Relaxed structures from a DFT study of Mn on C's site in C (Fd-3m)

They can include metastable forms and reference structures, such as a clean host or a free molecule. Learned potentials proposed many of the starting structures, and made any amorphous part.

A periodic cell (C255Mn, charge +1, net moment 2 μB), relaxed in r2SCAN:
256
Lattice="-7.1195 7.1195 7.1195 7.1195 -7.1195 7.1195 7.1195 7.1195 -7.1195" pbc="T T T"
C 6.226 6.228 -6.225
C 7.115 5.341 -5.338
C 5.338 7.119 -5.336
C 6.227 4.45 -4.449
C 4.449 6.23 -4.448
C 3.561 3.56 -3.559
C 7.115 3.56 -3.56
C 5.338 5.34 -3.559
C 3.561 7.122 -3.559
C 2.674 2.672 -2.667
C 9.775 2.669 -2.67
C 4.45 4.45 -2.67
C 8.004 4.451 -2.671
C 2.675 6.236 -2.669
C 6.228 6.23 -2.671
C 4.45 8.011 -2.671
C 3.561 1.78 -1.779
C 7.115 1.779 -1.779
C 1.791 3.565 -1.774
C 5.339 3.557 -1.782
C 8.894 3.56 -1.779
C 3.562 5.341 -1.78
C 7.118 5.338 -1.783
C 1.78 7.123 -1.78
C 5.339 7.119 -1.782
C 3.558 8.9 -1.782
C 10.648 1.774 -1.749
C 2.672 0.892 -0.888
C 6.227 0.89 -0.889
C 9.762 0.884 -0.863
C 0.915 2.675 -0.863
C 4.45 2.669 -0.889
C 8.004 2.668 -0.888
C 6.229 4.443 -0.896
C 2.675 4.453 -0.886
C 0.892 6.236 -0.886
C 4.45 6.228 -0.893
C 2.667 8.011 -0.893
C -0.001 -0.001 0.005
C 3.559 0.003 -0.001
C 7.115 0.001 0.002
C 10.672 -0.006 0.013
C 1.791 1.781 0.013
C 5.338 1.78 0
C 8.886 1.779 0.013
C 0.004 3.565 0.013
C 3.562 3.559 0.002
C 7.118 3.556 -0.001
C 1.781 5.342 0.003
C 5.34 5.328 -0.012
C -0.002 7.123 0.002
C 3.558 7.119 -0.004
C 1.767 8.9 -0.012
C 2.665 -0.883 0.887
C 6.226 -0.886 0.889
C 9.784 -0.894 0.897
C 0.89 0.892 0.894
C 4.449 0.892 0.89
C 8.002 0.889 0.897
C 11.566 0.888 0.896
C -0.889 2.672 0.896
C 2.675 2.67 0.897
C 6.228 2.668 0.89
C 9.787 2.668 0.894
C 4.45 4.446 0.889
C 8.012 4.443 0.887
C 0.892 4.453 0.897
C -0.891 6.236 0.897
C 2.67 6.231 0.892
C 6.234 6.203 0.864
C 0.885 8.011 0.889
C 4.449 8.01 0.878
C 2.642 9.795 0.864
C 0.882 11.573 0.887
C 3.553 -1.768 1.775
C 7.119 -1.776 1.78
C 10.679 -1.782 1.784
C 1.777 0.003 1.781
C 5.338 0.003 1.78
C 8.896 0.001 1.784
C -0.001 1.78 1.783
C 3.561 1.78 1.783
C 7.115 1.779 1.783
C 10.677 1.779 1.783
C -1.781 3.56 1.783
C 1.78 3.559 1.784
C 5.339 3.557 1.78
C 8.9 3.556 1.781
C -0.002 5.341 1.784
C 3.558 5.335 1.78
C 7.124 5.328 1.775
C -1.781 7.122 1.783
C 1.774 7.119 1.78
C 5.344 7.089 1.75
C -0.004 8.9 1.78
C 3.528 8.905 1.75
C -1.782 10.676 1.783
C 1.767 10.685 1.775
C 6.228 -2.657 2.671
C 9.792 -2.668 2.672
C 2.642 -2.644 2.665
C 0.882 -0.883 2.67
C 4.446 -0.884 2.668
C 8.01 -0.886 2.672
C -0.892 0.891 2.671
C 2.669 0.892 2.671
C 6.227 0.891 2.671
C 9.788 0.89 2.672
C -2.67 2.669 2.671
C 0.889 2.669 2.672
C 4.45 2.669 2.671
C 8.008 2.668 2.671
C -0.892 4.45 2.672
C 2.667 4.446 2.672
C 6.23 4.444 2.668
C -2.669 6.23 2.671
C 0.885 6.228 2.672
C 4.449 6.217 2.671
C -0.892 8.011 2.671
C 2.656 8.01 2.671
C -2.67 9.788 2.671
C 0.883 9.791 2.668
C 3.528 -3.53 3.555
C 7.148 -3.53 3.566
C 1.767 -1.768 3.559
C 5.338 -1.772 3.56
C 8.91 -1.768 3.561
C -0.004 0.003 3.56
C 3.558 0.003 3.56
C 7.119 0.003 3.561
C -1.781 1.78 3.56
C 1.779 1.78 3.56
C 5.338 1.78 3.56
C 8.898 1.78 3.56
C -3.558 3.557 3.56
C -0.004 3.557 3.561
C 3.558 3.557 3.561
C 7.119 3.557 3.56
C -1.781 5.34 3.56
C 1.767 5.328 3.561
C 5.338 5.332 3.56
C -3.558 7.119 3.56
C -0.004 7.119 3.561
C 3.528 7.089 3.566
C -1.781 8.899 3.56
C 1.771 8.899 3.56
C 4.449 -2.657 4.45
C 2.667 -0.886 4.448
C 0.889 0.89 4.448
C 4.45 0.891 4.449
C 8.008 0.892 4.45
C -0.892 2.669 4.449
C 2.669 2.668 4.45
C 6.227 2.669 4.449
C 9.788 2.669 4.448
C -2.671 4.45 4.448
C 8.01 4.446 4.448
C -4.447 6.228 4.448
C -0.893 6.23 4.45
C 6.228 6.217 4.45
C -2.67 8.011 4.449
C -0.892 9.788 4.449
C 8.034 -2.644 4.456
C 6.23 -0.884 4.452
C 0.882 4.443 4.451
C 4.446 4.444 4.452
C 2.642 6.203 4.456
C 0.883 8.007 4.452
C 6.359 -4.319 4.581
C 4.317 7.878 4.581
C 3.558 -1.775 5.341
C 7.124 -1.768 5.346
C 1.78 0.001 5.337
C 5.339 0.003 5.341
C -0.001 1.779 5.337
C 3.561 1.779 5.337
C 7.115 1.78 5.337
C -1.782 3.56 5.337
C 1.777 3.556 5.339
C 5.338 3.557 5.341
C 8.896 3.559 5.337
C -3.56 5.341 5.337
C -0.005 5.338 5.339
C 3.553 5.328 5.346
C 7.119 5.335 5.341
C -5.336 7.119 5.341
C -1.782 7.122 5.337
C 1.767 7.114 5.346
C 7.148 -5.334 5.37
C 5.344 -3.53 5.37
C 5.333 7.089 5.37
C 6.228 -6.229 6.243
C 4.449 -4.45 6.243
C 2.67 -2.671 6.229
C 0.892 -0.894 6.223
C 4.45 -0.886 6.232
C -0.889 0.888 6.224
C 2.675 0.889 6.223
C 6.228 0.892 6.23
C -2.673 2.672 6.224
C 0.89 2.668 6.226
C 4.449 2.668 6.23
C 8.002 2.67 6.223
C 2.665 4.443 6.234
C 6.226 4.446 6.232
C -4.455 4.453 6.223
C -0.893 4.451 6.226
C -2.672 6.236 6.223
C 0.882 6.226 6.234
C 6.234 -2.644 6.256
C 4.443 6.203 6.256
C 5.338 -5.34 7.128
C 3.558 -3.559 7.124
C 1.781 -1.782 7.118
C 5.34 -1.768 7.132
C 0.004 -0.006 7.108
C 3.562 0.001 7.118
C -1.781 1.78 7.112
C 1.791 1.779 7.108
C 5.338 1.78 7.12
C -3.567 3.565 7.108
C -0.001 3.56 7.116
C 3.559 3.556 7.122
C 7.115 3.559 7.118
C -5.343 5.342 7.118
C 1.776 5.337 7.122
C 5.337 5.328 7.132
C -1.782 5.352 7.108
C 4.45 -2.668 8.014
C 2.675 -0.894 8.006
C 0.915 0.884 7.984
C 4.45 0.89 8.01
C -0.892 2.669 7.997
C 2.672 2.668 8.008
C 6.227 2.669 8.01
C 0.888 4.448 8.011
C 4.448 4.443 8.017
C -2.677 4.476 7.984
C 3.562 -1.782 8.9
C 1.791 -0.006 8.894
C 0.029 1.774 8.87
C 3.561 1.779 8.899
C -1.787 3.59 8.87
C 1.783 3.56 8.899
C -0.76 0.759 9.659
C -2.802 2.801 9.659
C 2.675 -2.676 9.789
C 0.915 -0.916 9.784
C 2.674 0.888 9.788
C 0.902 2.669 9.79
C 1.791 -1.792 10.679
C 0.029 -0.03 10.674
Mn -1.781 1.78 10.68
C 1.786 1.78 10.68
C 0.902 0.89 11.569
C 0.888 -0.889 13.348

A periodic cell (C255Mn, net moment 1 μB), relaxed in r2SCAN:
256
Lattice="-7.1195 7.1195 7.1195 7.1195 -7.1195 7.1195 7.1195 7.1195 -7.1195" pbc="T T T"
C 6.227 6.229 -6.227
C 7.115 5.343 -5.34
C 5.338 7.12 -5.338
C 9.759 4.476 -4.451
C 6.227 4.45 -4.449
C 4.45 6.231 -4.449
C 3.563 3.561 -3.559
C 7.115 3.561 -3.56
C 10.642 3.591 -3.572
C 5.339 5.34 -3.56
C 8.884 5.353 -3.562
C 3.563 7.123 -3.559
C 2.676 2.672 -2.668
C 9.774 2.67 -2.67
C 4.451 4.45 -2.67
C 8.004 4.452 -2.671
C 2.677 6.237 -2.67
C 6.228 6.231 -2.671
C 4.451 8.011 -2.67
C 2.67 9.789 -2.671
C 3.563 1.78 -1.779
C 7.115 1.779 -1.779
C 1.793 3.566 -1.774
C 5.34 3.557 -1.782
C 8.893 3.56 -1.78
C 3.563 5.343 -1.779
C 7.118 5.338 -1.782
C 1.781 7.123 -1.78
C 5.34 7.12 -1.781
C 3.559 8.9 -1.781
C 10.642 1.768 -1.749
C 2.674 0.891 -0.887
C 6.227 0.89 -0.889
C 9.759 0.888 -0.864
C 0.919 2.672 -0.864
C 4.451 2.67 -0.889
C 8.004 2.668 -0.887
C 11.568 2.667 -0.883
C 6.229 4.444 -0.895
C 9.789 4.448 -0.892
C 2.677 4.453 -0.886
C 0.892 6.235 -0.887
C 4.451 6.229 -0.892
C 2.667 8.012 -0.893
C -0.001 0.001 0.002
C 3.56 0.003 -0.001
C 7.115 0 0.003
C 10.672 -0.004 0.01
C 1.794 1.782 0.014
C 5.339 1.78 0.001
C 8.884 1.777 0.014
C 0.006 3.564 0.01
C 3.563 3.56 0.003
C 7.118 3.557 -0.001
C 10.679 3.558 0.002
C 1.782 5.342 0.003
C 5.341 5.329 -0.01
C -0.002 7.122 0.001
C 3.559 7.121 -0.001
C 1.764 8.902 -0.013
C 3.553 10.684 -0.01
C 2.666 -0.884 0.887
C 6.227 -0.888 0.89
C 9.786 -0.893 0.896
C 0.892 0.892 0.893
C 4.45 0.891 0.891
C 8.001 0.89 0.898
C 11.567 0.889 0.893
C -0.889 2.671 0.893
C 2.677 2.67 0.898
C 6.228 2.669 0.891
C 9.787 2.668 0.893
C 4.451 4.448 0.89
C 8.012 4.444 0.887
C 0.892 4.452 0.896
C -0.891 6.235 0.896
C 2.67 6.231 0.892
C 6.231 6.208 0.869
C 0.884 8.011 0.888
C 4.448 8.013 0.884
C 2.64 9.791 0.864
C 0.882 11.573 0.886
C 3.522 8.911 1.749
C 3.553 -1.77 1.776
C 7.119 -1.778 1.781
C 10.68 -1.781 1.783
C 1.777 0.003 1.781
C 5.338 0.001 1.781
C 8.897 0 1.783
C 0 1.78 1.782
C 3.563 1.781 1.784
C 7.115 1.779 1.784
C 10.678 1.779 1.782
C -1.78 3.559 1.781
C 1.781 3.559 1.783
C 5.34 3.559 1.781
C 8.901 3.556 1.781
C -0.002 5.341 1.783
C 3.559 5.338 1.781
C 7.125 5.33 1.776
C -1.78 7.122 1.782
C 1.774 7.119 1.78
C 5.348 7.096 1.757
C -0.004 8.9 1.779
C -1.781 10.677 1.782
C 1.765 10.685 1.774
C 4.321 9.908 2.551
C 6.23 -2.663 2.673
C 9.794 -2.667 2.672
C 0.881 -0.882 2.67
C 4.447 -0.887 2.669
C 8.011 -0.887 2.672
C -0.892 0.892 2.671
C 2.67 0.891 2.671
C 6.228 0.891 2.672
C 9.789 0.89 2.671
C -2.669 2.668 2.671
C 0.889 2.669 2.671
C 4.451 2.669 2.672
C 8.009 2.669 2.671
C -0.891 4.449 2.671
C 2.667 4.447 2.672
C 6.231 4.447 2.669
C -2.668 6.229 2.67
C 0.884 6.227 2.672
C 4.448 6.223 2.673
C -0.892 8.01 2.671
C 2.655 8.009 2.67
C -2.669 9.788 2.671
C 0.883 9.791 2.668
C 7.156 -3.529 3.572
C 5.339 -1.777 3.56
C 8.914 -1.766 3.563
C -0.004 0.004 3.559
C 3.559 0.001 3.559
C 7.119 0.001 3.561
C -1.78 1.78 3.56
C 1.779 1.78 3.56
C 5.339 1.78 3.56
C 8.899 1.78 3.56
C -3.557 3.556 3.559
C -0.004 3.556 3.561
C 3.559 3.558 3.561
C 7.119 3.558 3.559
C -1.78 5.339 3.56
C 1.764 5.326 3.563
C 5.339 5.337 3.56
C -3.557 7.119 3.559
C -0.004 7.119 3.561
C 3.522 7.088 3.572
C -1.78 8.899 3.56
C 1.771 8.899 3.56
C 4.448 -2.663 4.447
C 2.667 -0.887 4.448
C 0.889 0.89 4.449
C 4.451 0.891 4.448
C 8.009 0.891 4.449
C -0.892 2.668 4.449
C 2.67 2.669 4.449
C 6.228 2.669 4.448
C -2.67 4.449 4.449
C 0.881 4.442 4.45
C 8.011 4.447 4.448
C -4.445 6.227 4.448
C -0.892 6.229 4.45
C 6.23 6.223 4.447
C -2.669 8.01 4.449
C -0.892 9.788 4.449
C 8.038 -2.644 4.452
C 6.231 -0.887 4.451
C 4.447 4.447 4.451
C 2.64 6.203 4.452
C 0.883 8.007 4.452
C 6.357 -4.331 4.569
C 4.321 7.891 4.569
C 3.559 -1.778 5.339
C 7.125 -1.77 5.344
C 1.781 0 5.336
C 5.34 0.001 5.339
C 0 1.779 5.338
C 3.563 1.779 5.336
C 7.115 1.781 5.336
C -1.781 3.559 5.339
C 1.777 3.556 5.339
C 5.338 3.559 5.339
C 8.897 3.559 5.336
C -3.559 5.341 5.337
C -0.005 5.337 5.34
C 3.553 5.33 5.344
C 7.119 5.338 5.339
C -5.335 7.119 5.34
C -1.781 7.122 5.338
C 1.765 7.113 5.346
C 7.156 -5.328 5.371
C 5.348 -3.536 5.363
C 5.33 7.096 5.363
C 6.23 -6.226 6.236
C 0.892 -0.893 6.224
C 4.451 -0.888 6.23
C -0.889 0.889 6.227
C 2.677 0.89 6.222
C 6.228 0.891 6.229
C -2.672 2.671 6.227
C 0.892 2.668 6.227
C 4.45 2.669 6.229
C 8.001 2.67 6.222
C -0.892 4.45 6.228
C 2.666 4.444 6.233
C 6.227 4.448 6.23
C -4.453 4.452 6.224
C -2.67 6.235 6.224
C 0.882 6.226 6.233
C 6.231 -2.648 6.251
C 4.447 6.208 6.251
C 5.339 -5.34 7.123
C 1.782 -1.782 7.117
C 5.341 -1.77 7.13
C 0.006 -0.004 7.11
C 3.563 0 7.117
C -1.78 1.78 7.117
C 1.794 1.777 7.106
C 5.339 1.78 7.119
C -0.001 3.558 7.118
C 3.56 3.557 7.121
C 7.115 3.56 7.117
C -5.343 5.342 7.117
C -1.783 5.35 7.11
C 1.777 5.337 7.122
C 5.337 5.329 7.13
C 4.451 -2.67 8.012
C 2.677 -0.894 8.006
C 0.919 0.888 7.984
C 4.451 0.89 8.009
C -0.89 2.667 8.003
C 2.674 2.668 8.007
C 6.227 2.67 8.009
C 0.889 4.448 8.012
C 4.45 4.444 8.015
C -2.673 4.471 7.988
C 3.563 -1.783 8.899
C 1.793 -0.006 8.894
C 0.036 1.768 8.869
C 3.563 1.779 8.899
C -1.79 3.583 8.876
C 1.785 3.56 8.9
C -0.762 0.771 9.671
C 2.677 -2.678 9.79
C 0.919 -0.916 9.788
C 2.676 0.888 9.788
C 0.904 2.67 9.79
C 1.794 -1.794 10.677
C 0.036 -0.031 10.667
Mn -1.78 1.78 10.679
C 1.788 1.78 10.679
C 0.904 0.89 11.569
C 0.889 -0.888 13.347

A periodic cell (C255Mn, charge -1), relaxed in r2SCAN:
256
Lattice="-7.1195 7.1195 7.1195 7.1195 -7.1195 7.1195 7.1195 7.1195 -7.1195" pbc="T T T"
C 6.227 6.228 -6.226
C 7.115 5.342 -5.339
C 5.338 7.119 -5.338
C 6.228 4.449 -4.449
C 4.45 6.23 -4.448
C 3.561 3.56 -3.559
C 7.118 3.56 -3.56
C 5.339 5.34 -3.56
C 3.563 7.123 -3.558
C 2.672 2.671 -2.668
C 4.45 4.449 -2.67
C 8.006 4.451 -2.671
C 2.677 6.237 -2.67
C 6.228 6.23 -2.671
C 4.451 8.011 -2.67
C 2.67 9.789 -2.671
C 3.561 1.781 -1.78
C 7.118 1.779 -1.78
C 1.79 3.565 -1.774
C 5.34 3.556 -1.784
C 8.897 3.558 -1.781
C 3.563 5.342 -1.78
C 7.119 5.337 -1.783
C 1.782 7.123 -1.78
C 5.34 7.119 -1.781
C 3.559 8.9 -1.781
C 10.648 1.764 -1.749
C 2.672 0.892 -0.888
C 6.228 0.891 -0.89
C 9.763 0.891 -0.864
C 0.916 2.669 -0.864
C 4.45 2.669 -0.89
C 8.006 2.668 -0.888
C 6.228 4.442 -0.898
C 2.675 4.452 -0.887
C 0.892 6.235 -0.887
C 4.451 6.228 -0.893
C 2.667 8.011 -0.893
C -0.002 0.002 0.002
C 3.559 0.004 -0.002
C 7.115 0 0.003
C 10.673 -0.006 0.011
C 1.793 1.783 0.014
C 5.339 1.78 0
C 8.885 1.776 0.014
C 0.005 3.565 0.011
C 3.563 3.559 0.003
C 7.119 3.556 -0.002
C 1.782 5.342 0.003
C 5.343 5.326 -0.014
C -0.001 7.123 0.003
C 3.561 7.121 -0.001
C 1.765 8.903 -0.014
C 2.666 -0.884 0.887
C 6.227 -0.887 0.888
C 9.786 -0.893 0.896
C 0.891 0.892 0.893
C 4.45 0.891 0.891
C 8.001 0.891 0.898
C 11.567 0.889 0.893
C -0.889 2.671 0.893
C 2.677 2.669 0.898
C 6.228 2.669 0.891
C 9.787 2.668 0.893
C 4.451 4.446 0.888
C 8.012 4.444 0.887
C 0.892 4.452 0.896
C -0.891 6.237 0.898
C 2.671 6.232 0.892
C 6.228 6.203 0.864
C 0.886 8.011 0.888
C 4.45 8.011 0.885
C -0.892 9.789 0.891
C 2.643 9.788 0.864
C 0.884 11.572 0.887
C 5.355 7.089 1.75
C 3.529 8.915 1.75
C 3.554 -1.769 1.774
C 7.117 -1.778 1.782
C 10.679 -1.782 1.784
C 1.777 0.004 1.78
C 5.338 0.001 1.78
C 8.896 0 1.784
C -0.001 1.781 1.781
C 3.563 1.781 1.784
C 7.115 1.779 1.784
C 10.679 1.779 1.781
C -1.78 3.56 1.781
C 1.782 3.559 1.784
C 5.34 3.558 1.78
C 8.901 3.556 1.78
C -0.001 5.342 1.784
C 3.561 5.338 1.782
C 7.125 5.329 1.774
C -1.779 7.123 1.784
C 1.778 7.121 1.782
C -0.002 8.9 1.78
C -1.782 10.675 1.784
C 1.769 10.685 1.774
C 6.228 -2.664 2.671
C 9.792 -2.668 2.672
C 2.643 -2.644 2.671
C 0.881 -0.882 2.671
C 4.448 -0.887 2.669
C 8.011 -0.887 2.672
C -0.892 0.891 2.671
C 2.67 0.891 2.671
C 6.227 0.891 2.672
C 9.789 0.891 2.671
C -2.669 2.668 2.671
C 0.889 2.669 2.671
C 4.451 2.669 2.672
C 8.008 2.669 2.671
C -0.891 4.449 2.671
C 2.667 4.446 2.672
C 6.23 4.447 2.669
C -2.669 6.23 2.671
C 0.886 6.228 2.672
C 4.45 6.224 2.671
C -0.891 8.011 2.672
C 2.664 8.011 2.671
C -2.67 9.788 2.672
C 0.887 9.791 2.669
C 3.529 -3.53 3.544
C 7.149 -3.53 3.576
C 1.765 -1.766 3.556
C 5.339 -1.778 3.56
C 8.913 -1.766 3.564
C -0.004 0.004 3.559
C 3.559 0.001 3.559
C 7.119 0.001 3.561
C -1.78 1.78 3.56
C 1.779 1.78 3.56
C 5.339 1.78 3.56
C 8.899 1.78 3.56
C -3.556 3.556 3.559
C -0.004 3.556 3.561
C 3.559 3.558 3.561
C 7.119 3.558 3.559
C -1.78 5.34 3.56
C 1.765 5.326 3.564
C 5.339 5.338 3.56
C -3.559 7.119 3.559
C -0.002 7.119 3.561
C 3.529 7.089 3.576
C -1.78 8.899 3.56
C 1.778 8.899 3.56
C 4.45 -2.664 4.449
C 8.035 -2.644 4.449
C 2.667 -0.887 4.448
C 0.889 0.891 4.449
C 4.451 0.891 4.448
C 8.008 0.891 4.449
C -0.892 2.668 4.449
C 2.67 2.669 4.449
C 6.227 2.669 4.448
C -2.67 4.449 4.449
C 0.881 4.442 4.449
C 8.011 4.446 4.448
C -4.447 6.228 4.448
C -0.892 6.23 4.449
C 2.643 6.203 4.449
C 6.228 6.224 4.449
C -2.67 8.011 4.448
C -0.891 9.788 4.448
C 2.664 9.788 4.449
C 6.23 -0.887 4.451
C 4.448 4.447 4.451
C 0.887 8.008 4.451
C 6.346 -4.333 4.567
C 4.332 7.893 4.567
C 3.561 -1.778 5.338
C 7.125 -1.769 5.346
C 1.782 0 5.336
C 5.34 0.001 5.34
C -0.001 1.779 5.338
C 3.563 1.779 5.336
C 7.115 1.781 5.336
C -1.781 3.56 5.338
C 1.777 3.556 5.34
C 5.338 3.558 5.34
C 8.896 3.559 5.336
C -3.56 5.342 5.336
C -0.004 5.337 5.34
C 3.554 5.329 5.345
C 7.117 5.338 5.338
C -5.339 7.121 5.338
C -1.782 7.123 5.336
C 1.769 7.114 5.345
C 7.149 -5.324 5.37
C 5.355 -3.53 5.37
C 5.323 7.089 5.37
C 6.228 -6.228 6.235
C 4.45 -4.451 6.235
C 2.671 -2.672 6.228
C 0.892 -0.893 6.224
C 4.451 -0.887 6.232
C -0.889 0.889 6.227
C 2.677 0.891 6.222
C 6.228 0.891 6.229
C -2.672 2.671 6.227
C 0.891 2.668 6.227
C 4.45 2.669 6.229
C 8.001 2.669 6.222
C 2.666 4.444 6.233
C 6.227 4.446 6.232
C -4.453 4.452 6.224
C -0.892 4.451 6.227
C -2.67 6.237 6.222
C 0.884 6.227 6.233
C 6.228 -2.644 6.256
C 4.45 6.203 6.256
C 5.339 -5.34 7.121
C 3.561 -3.561 7.121
C 1.782 -1.783 7.117
C 5.343 -1.766 7.134
C 0.005 -0.006 7.109
C 3.563 0 7.117
C -1.78 1.78 7.118
C 1.793 1.776 7.106
C 5.339 1.78 7.12
C -3.566 3.565 7.109
C -0.002 3.558 7.118
C 3.559 3.556 7.122
C 7.115 3.559 7.117
C -5.343 5.342 7.117
C 1.776 5.337 7.123
C 5.335 5.326 7.134
C -1.784 5.354 7.106
C 4.451 -2.668 8.013
C 2.675 -0.893 8.007
C 0.916 0.891 7.983
C 4.45 0.891 8.01
C -0.892 2.668 8.004
C 2.672 2.668 8.008
C 0.887 4.448 8.012
C 4.45 4.442 8.018
C -2.67 4.476 7.983
C 3.563 -1.782 8.9
C 1.79 -0.006 8.894
C 0.03 1.764 8.869
C 3.561 1.779 8.9
C -1.796 3.59 8.869
C 1.781 3.558 8.901
C -0.774 0.773 9.673
C -2.787 2.787 9.673
C 2.677 -2.678 9.79
C 0.916 -0.916 9.79
C 2.672 0.889 9.788
C 0.895 2.668 9.791
C 1.793 -1.794 10.676
C 0.03 -0.03 10.664
Mn -1.78 1.78 10.679
C 1.781 1.78 10.679
C 0.895 0.891 11.568
C 0.887 -0.888 13.347
